Relaxed structures from a DFT study of Cl on O's site in amorphous In-Zn oxide (In:Zn = 1:5)

They can include metastable forms and reference structures, such as a clean host or a free molecule. Learned potentials proposed many of the starting structures, and made any amorphous part.

A periodic cell (ClIn12O77Zn60, charge +1), relaxed in r2SCAN:
150
Lattice="12.2446 0 0 0 12.2446 0 0 0 12.2446" pbc="T T T"
O 9.209 11.152 0.113
In 10.171 5.973 0.352
Zn 7.404 10.309 0.428
O 5.804 11.227 0.434
O 3.682 7.772 0.596
Zn 7.76 3.25 0.677
Zn 11.909 1.609 0.882
In 5.927 1.046 0.952
O 5.741 3.204 1.043
O 0.533 6.803 0.959
O 10.096 7.95 1.089
O 0.818 0.074 1.222
O 1.024 3.045 1.283
Zn 3.96 11.139 1.301
Zn 11.775 8.656 1.545
In 5.225 6.748 1.633
Zn 2.072 7.808 1.628
O 1.224 9.614 1.56
O 3.92 0.868 1.691
Zn 0.489 4.901 1.799
Cl 7.709 6.138 1.849
Zn 2.159 1.547 1.903
O 10.484 1.158 2.086
O 10.725 4.977 2.129
In 9.616 11.447 2.171
O 3.957 5.238 2.257
Zn 8.648 8.286 2.293
O 7.948 10.072 2.33
Zn 10.253 3.11 2.48
O 8.309 3.046 2.552
Zn 4.97 3.651 2.819
O 11.068 10.043 2.869
O 6.295 0.618 3.074
O 4.47 10.621 3.086
In 0.761 11.117 3.105
Zn 6.456 10.886 3.225
O 5.605 7.689 3.45
O 2.555 7.67 3.49
O 2.199 0.408 3.633
Zn 8.075 4.636 3.636
O 0.881 5.104 3.716
Zn 2.728 5.697 3.687
Zn 7.765 1.617 3.826
Zn 4.049 8.894 3.816
In 4.284 0.496 3.93
Zn 11.067 5.771 3.936
O 8.986 0.075 4.029
Zn 10.662 1.057 4.158
O 4.116 2.588 4.222
O 6.239 4.504 4.185
O 8.886 7.895 4.19
O 11.064 2.915 4.282
Zn 10.476 8.978 4.438
Zn 7.071 8.444 4.65
Zn 1.201 8.18 4.746
O 11.984 12.144 4.695
Zn 5.497 6.181 4.79
O 11.641 7.412 4.825
O 9.418 5.1 4.926
Zn 0.441 3.753 5.012
O 1.317 10.093 4.989
O 6.951 10.307 5.017
Zn 1.408 0.768 5.301
O 3.728 5.514 5.433
Zn 8.638 11.178 5.548
O 7.975 2.467 5.596
Zn 9.821 3.334 5.763
Zn 8.793 6.683 5.847
O 4.128 8.882 5.767
Zn 6.549 3.763 5.924
O 1.597 2.573 6.031
In 3.541 3.417 6.037
O 6.85 7.002 5.98
O 10.171 10.065 6.004
O 4.338 11.803 6.012
Zn 2.86 10.397 6.125
Zn 12.015 10.82 6.236
Zn 5.566 10.168 6.321
O 11.833 4.7 6.537
Zn 3.483 7.173 6.492
O 1.577 7.685 6.638
In 11.962 6.684 6.892
O 5.315 2.361 7.023
Zn 7.125 1.379 7.051
O 0.918 12.224 7.102
O 10.588 2.236 7.2
O 8.188 12.009 7.229
Zn 0.225 1.75 7.347
O 9.926 7.167 7.421
O 6.676 4.779 7.572
Zn 9.959 9.12 7.677
Zn 4.707 0.479 7.761
Zn 6.361 6.91 7.869
O 6.309 9.223 7.851
O 3.32 4.132 8.088
O 11.909 9.733 8.071
Zn 9.465 0.971 8.154
Zn 11.349 3.911 8.205
O 2.877 10.089 8.15
O 4.169 7.05 8.346
Zn 5.219 3.822 8.519
Zn 8.103 3.962 8.534
In 1.374 8.675 8.591
Zn 4.527 9.036 8.616
Zn 7.48 10.656 8.572
Zn 1.962 11.773 8.652
O 7.896 2.092 8.767
O 3.235 0.983 8.86
Zn 2.631 5.808 8.858
O 0.721 6.589 8.852
Zn 2.436 2.743 9.128
O 0.463 2.75 9.067
O 9.802 4.57 9.144
O 6.061 11.983 9.097
Zn 9.395 6.554 9.254
O 9.139 9.781 9.31
O 7.427 6.665 9.548
Zn 11.067 10.746 9.517
O 10.372 0.257 9.668
Zn 11.985 1.29 10.168
Zn 6.646 1.582 10.176
O 5.912 3.692 10.29
O 1.145 12.227 10.395
O 5.09 9.288 10.466
Zn 6.48 7.957 10.74
O 1.694 8.57 10.676
O 2.288 5.516 10.828
O 10.491 7.138 10.764
Zn 5.288 11.288 10.756
Zn 3.06 0.72 10.929
Zn 10.279 3.726 10.866
Zn 7.009 5.199 10.882
In 0.461 6.771 10.994
O 2.755 2.724 11.117
O 4.997 1.132 11.219
O 11.55 9.928 11.232
Zn 9.385 0.623 11.44
Zn 3.431 9.056 11.391
In 9.668 9.078 11.361
Zn 3.815 6.213 11.523
O 10.826 2.037 11.572
O 11.828 4.811 11.55
Zn 4.593 3.113 11.651
Zn 1.306 3.839 11.659
O 8.697 4.582 11.804
O 5.661 6.319 11.806
O 3.152 10.995 11.805
O 7.705 1.515 11.939
O 7.76 8.587 11.978
In 1.02 10.786 11.973

A periodic cell (ClIn12O77Zn60, charge +1), relaxed in HSE06:
150
Lattice="12.2446 0 0 0 12.2446 0 0 0 12.2446" pbc="T T T"
O 9.23 11.16 0.126
In 10.172 5.982 0.351
Zn 7.426 10.327 0.434
O 5.814 11.232 0.426
O 3.681 7.794 0.611
Zn 7.75 3.247 0.679
In 5.921 1.044 0.947
Zn 11.904 1.627 0.889
O 0.533 6.821 0.942
O 5.734 3.189 1.042
O 10.086 7.947 1.076
O 0.805 0.088 1.245
O 1.028 3.054 1.284
Zn 3.977 11.152 1.3
Zn 11.765 8.684 1.495
In 5.211 6.747 1.636
Zn 2.06 7.828 1.631
O 1.222 9.637 1.563
O 3.923 0.875 1.692
Zn 0.471 4.913 1.8
Cl 7.692 6.155 1.839
Zn 2.155 1.539 1.914
O 10.47 1.167 2.076
O 10.715 4.992 2.126
In 9.627 11.446 2.172
O 3.958 5.243 2.262
Zn 8.653 8.293 2.291
O 7.959 10.081 2.328
Zn 10.241 3.125 2.494
O 8.305 3.057 2.554
Zn 4.966 3.652 2.822
O 11.07 10.045 2.86
O 6.291 0.621 3.067
O 4.482 10.623 3.087
In 0.765 11.11 3.115
Zn 6.467 10.893 3.229
O 5.605 7.682 3.442
O 2.548 7.676 3.49
O 2.216 0.384 3.633
Zn 8.065 4.653 3.625
O 0.878 5.107 3.712
Zn 2.726 5.705 3.693
Zn 7.772 1.612 3.812
Zn 4.055 8.891 3.813
In 4.29 0.492 3.922
Zn 11.059 5.776 3.94
O 8.994 0.071 4.019
Zn 10.676 1.05 4.132
O 4.122 2.575 4.234
O 6.238 4.502 4.189
O 8.89 7.898 4.186
O 11.061 2.911 4.28
Zn 10.484 8.977 4.439
Zn 7.074 8.432 4.652
O 11.999 12.148 4.677
Zn 5.502 6.177 4.786
O 11.641 7.409 4.839
Zn 1.202 8.179 4.757
O 9.41 5.1 4.923
Zn 0.434 3.76 5.009
O 1.315 10.092 4.992
O 6.961 10.295 5.013
Zn 1.422 0.764 5.293
O 3.731 5.505 5.434
Zn 8.647 11.174 5.544
O 7.973 2.456 5.589
Zn 9.812 3.323 5.749
Zn 8.804 6.688 5.848
O 4.129 8.877 5.762
Zn 6.553 3.746 5.92
O 1.605 2.576 6.008
In 3.541 3.413 6.033
O 6.855 6.995 5.985
O 10.19 10.067 6.005
O 4.335 11.804 6.008
Zn 2.865 10.385 6.132
Zn 12.024 10.83 6.234
Zn 5.566 10.172 6.306
O 11.832 4.702 6.538
Zn 3.478 7.171 6.492
O 1.569 7.672 6.647
In 11.963 6.673 6.892
O 5.31 2.352 7.02
Zn 7.139 1.378 7.055
O 0.918 12.235 7.092
O 10.586 2.236 7.195
O 8.2 12.006 7.223
Zn 0.229 1.765 7.325
O 9.943 7.17 7.425
O 6.68 4.765 7.568
Zn 9.998 9.124 7.686
Zn 4.694 0.479 7.764
O 6.297 9.247 7.849
Zn 6.353 6.879 7.87
O 3.319 4.115 8.08
O 11.928 9.747 8.1
Zn 9.472 0.966 8.16
Zn 11.333 3.904 8.198
O 2.862 10.072 8.151
O 4.171 7.037 8.34
Zn 5.221 3.816 8.51
Zn 8.097 3.951 8.549
In 1.37 8.658 8.589
Zn 4.525 9.024 8.614
Zn 7.488 10.656 8.56
Zn 1.941 11.759 8.649
O 7.902 2.084 8.767
O 0.713 6.578 8.845
O 3.219 0.962 8.865
Zn 2.627 5.794 8.858
O 0.459 2.744 9.051
Zn 2.431 2.73 9.127
O 6.071 11.994 9.096
O 9.796 4.565 9.151
Zn 9.392 6.548 9.256
O 9.161 9.779 9.315
O 7.418 6.661 9.552
Zn 11.082 10.74 9.563
O 10.372 0.25 9.675
Zn 11.976 1.296 10.154
Zn 6.654 1.572 10.18
O 5.921 3.692 10.282
O 1.119 12.211 10.393
O 5.069 9.288 10.465
O 1.712 8.512 10.648
Zn 6.469 7.961 10.749
Zn 5.302 11.283 10.75
O 2.288 5.504 10.827
O 10.495 7.137 10.767
Zn 3.057 0.715 10.922
Zn 10.278 3.742 10.885
Zn 6.99 5.213 10.901
In 0.46 6.757 10.985
O 2.756 2.714 11.11
O 4.997 1.119 11.22
O 11.562 9.908 11.286
Zn 3.408 9.081 11.396
In 9.669 9.069 11.353
Zn 9.393 0.631 11.454
Zn 3.781 6.262 11.54
O 10.835 2.044 11.568
Zn 4.603 3.093 11.635
O 11.827 4.822 11.569
Zn 1.322 3.842 11.671
O 8.694 4.597 11.821
O 5.64 6.331 11.818
O 3.126 11.005 11.819
O 7.701 1.51 11.946
O 7.763 8.615 11.951
In 1.006 10.83 12.003

A periodic cell (In12O78Zn60), relaxed in r2SCAN:
150
Lattice="12.2446 0 0 0 12.2446 0 0 0 12.2446" pbc="T T T"
Zn 3.726 5.956 0.032
O 9.188 11.137 0.104
Zn 7.4 10.218 0.448
O 5.82 11.174 0.41
Zn 7.725 3.201 0.65
In 9.584 6.151 0.551
O 3.919 7.876 0.775
In 5.912 0.996 0.915
Zn 11.91 1.605 0.868
O 5.713 3.163 0.988
O 0.638 6.906 1.026
O 0.806 0.05 1.199
O 10.053 8.088 1.183
O 1.038 3.015 1.281
Zn 3.973 11.071 1.281
Zn 0.34 4.943 1.637
In 5.738 6.804 1.622
Zn 11.818 8.594 1.605
O 1.259 9.632 1.585
O 3.913 0.813 1.663
Zn 2.216 7.903 1.656
Zn 2.157 1.52 1.877
O 7.83 6.352 1.913
O 10.442 1.168 2.038
O 4.076 5.37 2.027
O 10.616 5.065 2.092
In 9.625 11.399 2.163
O 7.952 10.031 2.342
Zn 10.23 3.152 2.446
Zn 8.521 8.172 2.417
O 8.291 3.15 2.513
Zn 4.999 3.713 2.744
O 11.106 10.049 2.902
O 6.315 0.629 3.038
O 4.494 10.62 3.085
In 0.775 11.122 3.104
Zn 6.478 10.89 3.221
Zn 8.09 4.969 3.311
Zn 2.757 5.696 3.518
O 2.59 7.665 3.542
O 5.723 7.735 3.484
O 2.214 0.411 3.628
O 0.896 5.095 3.581
Zn 7.787 1.676 3.744
Zn 4.112 8.869 3.793
In 4.299 0.516 3.887
Zn 11.076 5.782 3.922
O 8.989 0.095 3.994
O 6.29 4.612 4.045
Zn 10.681 1.07 4.089
O 4.143 2.636 4.14
O 11.089 2.937 4.217
O 8.899 7.929 4.316
Zn 10.511 8.98 4.456
O 11.995 12.174 4.685
O 9.368 5.109 4.836
Zn 5.502 6.223 4.775
Zn 1.218 8.158 4.777
Zn 7.097 8.485 4.822
Zn 0.476 3.791 4.938
O 11.661 7.393 4.863
O 1.302 10.082 5
O 6.961 10.362 5.029
Zn 1.428 0.78 5.293
O 3.727 5.511 5.327
O 7.982 2.468 5.537
Zn 8.667 11.218 5.536
Zn 9.815 3.358 5.671
Zn 6.72 3.905 5.776
O 4.144 8.866 5.761
Zn 8.832 6.645 5.881
O 1.617 2.605 5.984
In 3.578 3.433 5.989
O 6.862 6.957 6.024
O 10.186 10.084 6.023
O 4.3 11.813 5.982
Zn 2.855 10.36 6.121
Zn 12.025 10.83 6.233
Zn 5.543 10.232 6.306
O 11.822 4.698 6.498
Zn 3.471 7.135 6.47
O 1.587 7.673 6.688
Zn 7.126 1.422 6.988
O 5.293 2.32 6.963
In 12.001 6.659 6.958
O 10.566 2.256 7.142
O 0.912 12.242 7.089
O 8.187 12.037 7.21
Zn 0.207 1.77 7.289
O 6.738 4.707 7.527
O 9.955 7.143 7.473
Zn 4.709 0.477 7.74
Zn 9.983 9.109 7.685
O 6.32 9.282 7.799
Zn 6.327 6.794 7.881
Zn 9.47 0.985 8.136
O 3.352 4.156 8.079
O 11.934 9.721 8.088
Zn 11.323 3.897 8.177
O 2.872 10.061 8.15
O 4.234 7.019 8.297
Zn 5.256 3.734 8.433
Zn 7.495 10.669 8.549
Zn 8.154 3.942 8.575
Zn 4.559 9.019 8.57
Zn 1.948 11.753 8.634
O 7.891 2.077 8.733
In 1.383 8.651 8.67
O 3.223 0.963 8.827
O 0.463 2.736 9.015
O 0.764 6.577 8.956
Zn 2.437 2.737 9.055
Zn 2.814 5.818 9.089
O 6.051 11.969 9.094
O 9.844 4.564 9.207
Zn 9.394 6.545 9.313
O 9.148 9.778 9.315
O 7.407 6.604 9.535
Zn 11.065 10.754 9.514
O 10.379 0.27 9.653
Zn 6.645 1.513 10.137
Zn 11.992 1.309 10.164
O 5.916 3.606 10.216
O 5.09 9.23 10.428
O 1.137 12.207 10.385
Zn 5.256 11.225 10.739
Zn 6.929 5.133 10.844
Zn 6.421 7.861 10.751
O 1.7 8.575 10.763
Zn 3.052 0.678 10.893
O 10.398 7.066 10.912
O 2.772 2.686 11.047
Zn 10.37 3.869 11.009
O 2.405 5.556 11.008
In 0.432 6.74 11.106
O 4.985 1.08 11.199
O 11.552 9.917 11.211
Zn 9.4 0.63 11.441
Zn 3.489 8.923 11.438
In 9.67 9.089 11.396
O 10.824 2.066 11.557
Zn 4.6 3.064 11.578
Zn 1.391 3.808 11.657
O 11.97 4.785 11.68
O 8.614 4.565 11.803
O 5.673 6.233 11.839
O 3.183 10.941 11.771
O 7.692 1.478 11.91
O 7.745 8.493 11.965
In 1.052 10.73 11.956

A periodic cell (In12O78Zn60), relaxed in HSE06:
150
Lattice="12.2446 0 0 0 12.2446 0 0 0 12.2446" pbc="T T T"
Zn 3.721 5.987 0.034
O 9.205 11.148 0.118
Zn 7.42 10.242 0.45
O 5.827 11.182 0.404
Zn 7.718 3.197 0.647
In 9.574 6.159 0.556
O 3.905 7.881 0.781
In 5.904 0.995 0.911
Zn 11.912 1.61 0.871
O 5.707 3.151 0.985
O 0.635 6.916 1.012
O 0.802 0.053 1.213
O 10.043 8.086 1.176
O 1.043 3.018 1.282
Zn 3.987 11.081 1.28
Zn 0.327 4.955 1.635
In 5.725 6.792 1.635
Zn 11.809 8.609 1.575
O 1.252 9.646 1.588
O 3.916 0.818 1.665
Zn 2.201 7.917 1.663
Zn 2.152 1.508 1.887
O 7.817 6.364 1.904
O 10.437 1.172 2.03
O 4.079 5.374 2.035
O 10.606 5.074 2.085
In 9.633 11.398 2.165
O 7.958 10.042 2.34
Zn 8.521 8.181 2.413
O 8.288 3.155 2.51
Zn 10.22 3.16 2.457
Zn 4.998 3.711 2.746
O 11.106 10.054 2.897
O 6.309 0.631 3.03
O 4.502 10.62 3.087
In 0.777 11.117 3.107
Zn 6.485 10.895 3.226
Zn 8.088 4.976 3.303
Zn 2.754 5.702 3.53
O 2.582 7.667 3.543
O 5.724 7.731 3.478
O 2.23 0.388 3.627
O 0.89 5.096 3.577
Zn 7.79 1.669 3.732
Zn 4.116 8.866 3.792
In 4.303 0.512 3.879
Zn 11.072 5.783 3.924
O 8.997 0.092 3.985
O 6.291 4.619 4.042
Zn 10.695 1.064 4.065
O 4.152 2.624 4.15
O 11.085 2.935 4.217
O 8.901 7.933 4.31
Zn 10.515 8.98 4.459
O 12.011 12.18 4.666
O 9.364 5.11 4.836
Zn 5.505 6.224 4.774
Zn 1.216 8.16 4.787
Zn 7.1 8.474 4.823
Zn 0.472 3.79 4.936
O 11.659 7.39 4.872
O 1.3 10.082 5
O 6.968 10.351 5.027
Zn 1.445 0.772 5.289
O 3.733 5.501 5.333
O 7.978 2.463 5.529
Zn 8.672 11.216 5.533
Zn 9.809 3.348 5.66
Zn 6.743 3.912 5.765
O 4.144 8.857 5.758
Zn 8.846 6.655 5.878
O 1.63 2.605 5.963
In 3.585 3.425 5.988
O 6.87 6.95 6.028
O 10.201 10.089 6.024
O 4.294 11.811 5.98
Zn 2.858 10.344 6.128
Zn 12.031 10.841 6.226
Zn 5.541 10.236 6.291
O 11.833 4.699 6.504
Zn 3.461 7.131 6.475
O 1.577 7.665 6.697
Zn 7.131 1.428 6.989
O 5.283 2.306 6.968
In 12.005 6.65 6.958
O 0.907 0.008 7.081
O 10.562 2.258 7.139
O 8.19 12.039 7.203
Zn 0.21 1.784 7.269
O 6.742 4.696 7.52
O 9.976 7.149 7.476
Zn 4.692 0.474 7.744
Zn 10.019 9.116 7.694
O 6.308 9.3 7.796
Zn 6.324 6.773 7.88
Zn 9.469 0.982 8.138
O 3.354 4.14 8.073
O 11.949 9.738 8.116
Zn 11.311 3.89 8.175
O 2.854 10.044 8.153
O 4.233 7.009 8.294
Zn 5.261 3.727 8.425
Zn 7.498 10.671 8.536
Zn 8.144 3.931 8.589
Zn 4.556 9.01 8.567
Zn 1.924 11.741 8.631
O 7.89 2.07 8.731
In 1.373 8.641 8.674
O 3.205 0.942 8.832
O 0.459 2.729 9
O 0.758 6.576 8.956
Zn 2.433 2.724 9.052
Zn 2.815 5.805 9.088
O 6.055 11.974 9.097
O 9.837 4.56 9.209
Zn 9.394 6.541 9.317
O 9.165 9.778 9.319
O 7.401 6.601 9.537
Zn 11.071 10.755 9.552
O 10.374 0.272 9.657
Zn 6.652 1.498 10.14
Zn 11.984 1.312 10.152
O 5.927 3.614 10.209
O 5.073 9.228 10.426
O 1.115 12.193 10.388
O 1.693 8.549 10.749
Zn 5.26 11.218 10.736
Zn 6.42 7.872 10.757
Zn 3.043 0.675 10.888
Zn 6.918 5.147 10.862
O 10.394 7.063 10.921
O 2.774 2.682 11.038
Zn 10.376 3.884 11.019
O 2.414 5.55 11.008
In 0.44 6.732 11.102
O 4.981 1.07 11.201
O 11.552 9.914 11.255
Zn 3.472 8.933 11.44
In 9.673 9.083 11.391
Zn 9.408 0.641 11.455
O 10.835 2.074 11.556
Zn 4.612 3.044 11.558
Zn 1.408 3.809 11.673
O 11.983 4.792 11.68
O 8.615 4.575 11.816
O 3.163 10.941 11.781
O 7.684 1.472 11.916
O 5.672 6.253 11.857
O 7.753 8.528 11.94
In 1.043 10.751 11.973
